Computed properties of Pd2S3 (R-3m)

This crystal was modelled from Pd2Te3 (R-3m; itself a constructed crystal) by replacing Te by S.

r2SCAN+rVV10: meta-GGA DFT (VASP), gave the structure

Computing times, on virtual CPUs of a shared Intel Xeon server
Method | k-points | One run
r2SCAN+rVV10 (VASP) | 10×10×10 | 3.6 min on 16 CPUs
One run is the wall time to compute the 10-atom cell from scratch, at fixed geometry with those k-points, plus any analysis of its bands, orbitals and charges, which differs between methods.

The formation energy's elemental references include the S8 molecule. The density of states is a broadened average over interpolated bands, and can be 20% or more from the value at the Fermi level itself.

Formation energy (eV/atom): r2SCAN+rVV10 gives −0.299
Volume per atom (Å³): r2SCAN+rVV10 gives 17.33
Density of states at E_F (states/eV per atom): r2SCAN+rVV10 gives 0.29

It has no band gap in r2SCAN+rVV10, and the states at the Fermi level are mainly S p and Pd d.

The crystal is trigonal, R-3m (No. 166, hexagonal axes), with a = 3.574 Å, c = 47.006 Å. Its sites are Pd 6c (0, 0, 0.0502), 6c (0, 0, 0.1486); S 6c (0, 0, 0.2570), 6c (0, 0, 0.3577), 6c (0, 0, 0.4597).